Relaxed structures from a DFT study of Si(CH3)3(OH) adsorbed on Ru(0001)

They can include metastable forms and reference structures, such as a clean host or a free molecule. Learned potentials proposed many of the starting structures, and made any amorphous part.

A slab (C3H10ORu64Si), relaxed in rev-vdW-DF2 with the first 32 atoms held:
79
Lattice="10.8425 0 0 -5.4212 9.3898 0 0 0 25" pbc="T T F"
Ru 0 1.565 6
Ru 2.711 1.565 6
Ru 5.421 1.565 6
Ru 8.132 1.565 6
Ru -1.355 3.912 6
Ru 1.355 3.912 6
Ru 4.066 3.912 6
Ru 6.777 3.912 6
Ru -2.711 6.26 6
Ru 0 6.26 6
Ru 2.711 6.26 6
Ru 5.421 6.26 6
Ru -4.066 8.607 6
Ru -1.355 8.607 6
Ru 1.355 8.607 6
Ru 4.066 8.607 6
Ru 1.355 0.783 8.138
Ru 4.066 0.783 8.138
Ru 6.777 0.783 8.138
Ru 9.487 0.783 8.138
Ru 0 3.13 8.138
Ru 2.711 3.13 8.138
Ru 5.421 3.13 8.138
Ru 8.132 3.13 8.138
Ru -1.355 5.477 8.138
Ru 1.355 5.477 8.138
Ru 4.066 5.477 8.138
Ru 6.777 5.477 8.138
Ru -2.711 7.825 8.138
Ru 0 7.825 8.138
Ru 2.711 7.825 8.138
Ru 5.421 7.825 8.138
Ru 0.005 1.563 10.275
Ru 2.716 1.562 10.263
Ru 5.429 1.56 10.268
Ru 8.14 1.561 10.264
Ru -1.349 3.909 10.274
Ru 1.36 3.909 10.275
Ru 4.072 3.907 10.268
Ru 6.785 3.908 10.271
Ru -2.702 6.255 10.271
Ru 0.008 6.255 10.264
Ru 2.716 6.254 10.272
Ru 5.429 6.255 10.264
Ru -4.059 8.605 10.265
Ru -1.347 8.604 10.268
Ru 1.361 8.605 10.268
Ru 4.074 8.606 10.272
Ru 1.372 0.758 12.323
Ru 4.063 0.783 12.337
Ru 6.782 0.781 12.333
Ru 9.482 0.755 12.329
Ru 2.737 3.127 12.325
Ru 5.423 3.125 12.333
Ru 8.11 3.129 12.329
Ru -1.366 5.496 12.33
Ru 1.376 5.498 12.328
Ru 4.068 5.473 12.331
Ru 6.78 5.475 12.331
Ru -2.707 7.827 12.332
Ru 0.005 7.822 12.333
Ru 2.711 7.826 12.334
Ru 5.427 7.827 12.331
Ru 0.005 3.13 12.375
O 0.166 3.051 14.601
H 0.839 2.356 14.741
H -1.479 5.708 15.033
H 7.844 3.029 15.075
H 0.1 5.873 15.839
H 8.527 1.603 15.889
C 8.439 2.699 15.945
C -0.885 5.385 15.907
Si -0.735 3.531 15.981
H 7.861 2.954 16.849
H -1.401 5.764 16.804
H 0.425 1.861 17.427
C 0.295 2.955 17.433
H 1.292 3.42 17.425
H -0.193 3.223 18.382

A slab (C3H10ORu64Si), relaxed in rev-vdW-DF2 with the first 32 atoms held:
79
Lattice="10.8425 0 0 -5.4212 9.3898 0 0 0 25" pbc="T T F"
Ru 0 1.565 6
Ru 2.711 1.565 6
Ru 5.421 1.565 6
Ru 8.132 1.565 6
Ru -1.355 3.912 6
Ru 1.355 3.912 6
Ru 4.066 3.912 6
Ru 6.777 3.912 6
Ru -2.711 6.26 6
Ru 0 6.26 6
Ru 2.711 6.26 6
Ru 5.421 6.26 6
Ru -4.066 8.607 6
Ru -1.355 8.607 6
Ru 1.355 8.607 6
Ru 4.066 8.607 6
Ru 1.355 0.783 8.138
Ru 4.066 0.783 8.138
Ru 6.777 0.783 8.138
Ru 9.487 0.783 8.138
Ru 0 3.13 8.138
Ru 2.711 3.13 8.138
Ru 5.421 3.13 8.138
Ru 8.132 3.13 8.138
Ru -1.355 5.477 8.138
Ru 1.355 5.477 8.138
Ru 4.066 5.477 8.138
Ru 6.777 5.477 8.138
Ru -2.711 7.825 8.138
Ru 0 7.825 8.138
Ru 2.711 7.825 8.138
Ru 5.421 7.825 8.138
Ru 0.007 1.56 10.269
Ru 2.72 1.56 10.262
Ru 5.428 1.562 10.276
Ru 8.139 1.561 10.267
Ru -1.35 3.908 10.269
Ru 1.364 3.907 10.269
Ru 4.074 3.908 10.273
Ru 6.784 3.908 10.274
Ru -2.706 6.255 10.271
Ru 0.006 6.257 10.264
Ru 2.72 6.255 10.272
Ru 5.43 6.255 10.263
Ru -4.061 8.604 10.267
Ru -1.348 8.605 10.27
Ru 1.362 8.605 10.269
Ru 4.074 8.604 10.269
Ru 1.364 0.785 12.335
Ru 4.055 0.759 12.327
Ru 6.793 0.761 12.33
Ru 9.49 0.781 12.334
Ru 0.005 3.125 12.333
Ru 2.685 3.13 12.324
Ru 8.158 3.127 12.33
Ru -1.353 5.478 12.33
Ru 1.362 5.473 12.333
Ru 4.051 5.497 12.325
Ru 6.795 5.499 12.327
Ru -2.71 7.825 12.334
Ru 0.001 7.823 12.33
Ru 2.718 7.824 12.333
Ru 5.423 7.817 12.335
Ru 5.432 3.124 12.373
O 5.272 3.25 14.594
H 4.348 3.538 14.731
H 6.837 0.503 15.074
H 8.389 3.159 15.055
H 5.25 0.376 15.867
C 6.241 0.849 15.939
C 7.807 3.507 15.927
H 7.738 4.603 15.866
Si 6.125 2.709 15.982
H 6.74 0.472 16.847
H 8.387 3.244 16.827
H 4.085 2.871 17.408
C 5.096 3.308 17.425
H 4.998 4.404 17.419
H 5.564 3.019 18.378

A slab (C3H10ORu64Si), relaxed in rev-vdW-DF2 with the first 32 atoms held:
79
Lattice="10.8425 0 0 -5.4212 9.3898 0 0 0 25" pbc="T T F"
Ru 0 1.565 6
Ru 2.711 1.565 6
Ru 5.421 1.565 6
Ru 8.132 1.565 6
Ru -1.355 3.912 6
Ru 1.355 3.912 6
Ru 4.066 3.912 6
Ru 6.777 3.912 6
Ru -2.711 6.26 6
Ru 0 6.26 6
Ru 2.711 6.26 6
Ru 5.421 6.26 6
Ru -4.066 8.607 6
Ru -1.355 8.607 6
Ru 1.355 8.607 6
Ru 4.066 8.607 6
Ru 1.355 0.783 8.138
Ru 4.066 0.783 8.138
Ru 6.777 0.783 8.138
Ru 9.487 0.783 8.138
Ru 0 3.13 8.138
Ru 2.711 3.13 8.138
Ru 5.421 3.13 8.138
Ru 8.132 3.13 8.138
Ru -1.355 5.477 8.138
Ru 1.355 5.477 8.138
Ru 4.066 5.477 8.138
Ru 6.777 5.477 8.138
Ru -2.711 7.825 8.138
Ru 0 7.825 8.138
Ru 2.711 7.825 8.138
Ru 5.421 7.825 8.138
Ru 0.006 1.56 10.272
Ru 2.715 1.56 10.268
Ru 5.429 1.561 10.27
Ru 8.138 1.56 10.275
Ru -1.349 3.908 10.263
Ru 1.36 3.907 10.271
Ru 4.075 3.909 10.265
Ru 6.786 3.907 10.271
Ru -2.702 6.256 10.269
Ru 0.005 6.257 10.267
Ru 2.718 6.257 10.27
Ru 5.428 6.259 10.269
Ru -4.061 8.602 10.263
Ru -1.348 8.603 10.268
Ru 1.363 8.603 10.267
Ru 4.072 8.604 10.275
Ru 1.387 0.784 12.325
Ru 4.065 0.777 12.333
Ru 6.756 0.778 12.331
Ru 2.711 3.126 12.333
Ru 5.426 3.131 12.33
Ru 8.123 3.15 12.326
Ru 0.022 3.15 12.326
Ru -1.352 5.469 12.335
Ru 1.355 5.477 12.333
Ru 4.072 5.475 12.33
Ru 6.782 5.478 12.334
Ru -2.713 7.827 12.335
Ru 0.004 7.823 12.334
Ru 2.7 7.801 12.331
Ru 5.438 7.804 12.326
Ru 9.483 0.777 12.374
O 9.64 0.908 14.594
H -0.289 1.227 14.729
H 6.533 0.662 15.038
H 2.797 7.475 15.102
H 7.101 2.143 15.846
C 7.09 1.045 15.913
H 4.388 7.445 15.893
Si 8.81 0.337 15.984
C 3.372 7.863 15.962
H 6.517 0.756 16.809
H 2.897 7.47 16.876
H -0.011 0.625 17.417
C 9.799 1.007 17.424
H -1.005 2.106 17.406
H 9.343 0.703 18.379

A slab (C3H10ORu64Si), relaxed in rev-vdW-DF2 with the first 32 atoms held:
79
Lattice="10.8425 0 0 -5.4212 9.3898 0 0 0 25" pbc="T T F"
Ru 0 1.565 6
Ru 2.711 1.565 6
Ru 5.421 1.565 6
Ru 8.132 1.565 6
Ru -1.355 3.912 6
Ru 1.355 3.912 6
Ru 4.066 3.912 6
Ru 6.777 3.912 6
Ru -2.711 6.26 6
Ru 0 6.26 6
Ru 2.711 6.26 6
Ru 5.421 6.26 6
Ru -4.066 8.607 6
Ru -1.355 8.607 6
Ru 1.355 8.607 6
Ru 4.066 8.607 6
Ru 1.355 0.783 8.138
Ru 4.066 0.783 8.138
Ru 6.777 0.783 8.138
Ru 9.487 0.783 8.138
Ru 0 3.13 8.138
Ru 2.711 3.13 8.138
Ru 5.421 3.13 8.138
Ru 8.132 3.13 8.138
Ru -1.355 5.477 8.138
Ru 1.355 5.477 8.138
Ru 4.066 5.477 8.138
Ru 6.777 5.477 8.138
Ru -2.711 7.825 8.138
Ru 0 7.825 8.138
Ru 2.711 7.825 8.138
Ru 5.421 7.825 8.138
Ru 0.007 1.561 10.274
Ru 2.718 1.561 10.267
Ru 5.429 1.56 10.269
Ru 8.141 1.56 10.263
Ru -1.347 3.908 10.273
Ru 1.362 3.908 10.276
Ru 4.071 3.908 10.269
Ru 6.785 3.907 10.272
Ru -2.702 6.255 10.269
Ru 0.009 6.255 10.262
Ru 2.716 6.255 10.27
Ru 5.427 6.257 10.264
Ru -4.059 8.605 10.269
Ru -1.348 8.604 10.268
Ru 1.36 8.605 10.267
Ru 4.073 8.606 10.271
Ru 1.371 0.761 12.331
Ru 4.069 0.781 12.334
Ru 6.785 0.785 12.335
Ru 9.478 0.756 12.327
Ru 2.737 3.127 12.33
Ru 5.425 3.124 12.333
Ru 8.108 3.133 12.325
Ru -1.368 5.5 12.324
Ru 1.37 5.498 12.327
Ru 4.068 5.478 12.33
Ru 6.784 5.474 12.333
Ru -2.703 7.822 12.333
Ru 0.002 7.816 12.335
Ru 2.711 7.824 12.334
Ru 5.422 7.822 12.33
Ru 0.01 3.124 12.373
O -0.181 3.196 14.595
H -0.882 3.864 14.73
H 1.512 0.578 15.036
H 2.98 3.284 15.086
H -0.062 0.379 15.843
C 0.911 0.888 15.91
H 2.26 4.699 15.886
Si 0.722 2.739 15.982
C 2.372 3.606 15.951
H 1.436 0.52 16.807
H 2.949 3.371 16.86
H -1.315 2.81 17.414
C -0.327 3.295 17.427
H -0.478 4.386 17.42
H 0.16 3.037 18.379

A slab (C3H10ORu64Si), relaxed in rev-vdW-DF2 with the first 32 atoms held:
79
Lattice="10.8425 0 0 -5.4212 9.3898 0 0 0 25" pbc="T T F"
Ru 0 1.565 6
Ru 2.711 1.565 6
Ru 5.421 1.565 6
Ru 8.132 1.565 6
Ru -1.355 3.912 6
Ru 1.355 3.912 6
Ru 4.066 3.912 6
Ru 6.777 3.912 6
Ru -2.711 6.26 6
Ru 0 6.26 6
Ru 2.711 6.26 6
Ru 5.421 6.26 6
Ru -4.066 8.607 6
Ru -1.355 8.607 6
Ru 1.355 8.607 6
Ru 4.066 8.607 6
Ru 1.355 0.783 8.138
Ru 4.066 0.783 8.138
Ru 6.777 0.783 8.138
Ru 9.487 0.783 8.138
Ru 0 3.13 8.138
Ru 2.711 3.13 8.138
Ru 5.421 3.13 8.138
Ru 8.132 3.13 8.138
Ru -1.355 5.477 8.138
Ru 1.355 5.477 8.138
Ru 4.066 5.477 8.138
Ru 6.777 5.477 8.138
Ru -2.711 7.825 8.138
Ru 0 7.825 8.138
Ru 2.711 7.825 8.138
Ru 5.421 7.825 8.138
Ru 0.008 1.562 10.27
Ru 2.717 1.564 10.27
Ru 5.43 1.562 10.269
Ru 8.137 1.562 10.267
Ru -1.348 3.908 10.267
Ru 1.361 3.909 10.274
Ru 4.071 3.908 10.263
Ru 6.783 3.907 10.268
Ru -2.702 6.255 10.27
Ru 0.007 6.255 10.276
Ru 2.716 6.256 10.272
Ru 5.426 6.255 10.271
Ru -4.057 8.604 10.265
Ru -1.347 8.602 10.27
Ru 1.361 8.602 10.262
Ru 4.072 8.602 10.268
Ru 1.362 0.78 12.33
Ru 4.072 0.782 12.334
Ru 6.78 0.773 12.335
Ru 9.486 0.78 12.332
Ru -0.011 3.106 12.332
Ru 2.726 3.106 12.326
Ru 5.42 3.132 12.335
Ru 8.136 3.129 12.334
Ru -1.376 5.473 12.33
Ru 4.096 5.482 12.325
Ru 6.778 5.471 12.333
Ru -2.706 7.825 12.33
Ru -0.006 7.845 12.326
Ru 2.731 7.848 12.325
Ru 5.421 7.822 12.333
Ru 1.352 5.471 12.374
O 1.548 5.543 14.593
H 2.253 6.207 14.727
H -0.118 2.906 15.051
H -1.611 5.599 15.098
H 1.464 2.728 15.849
C 0.485 3.227 15.921
H -0.901 7.025 15.889
Si 0.656 5.08 15.985
C -1.003 5.931 15.958
H -0.029 2.857 16.823
H -1.573 5.694 16.871
H 2.7 5.177 17.406
C 1.707 5.652 17.423
H 1.846 6.744 17.411
H 1.228 5.391 18.379
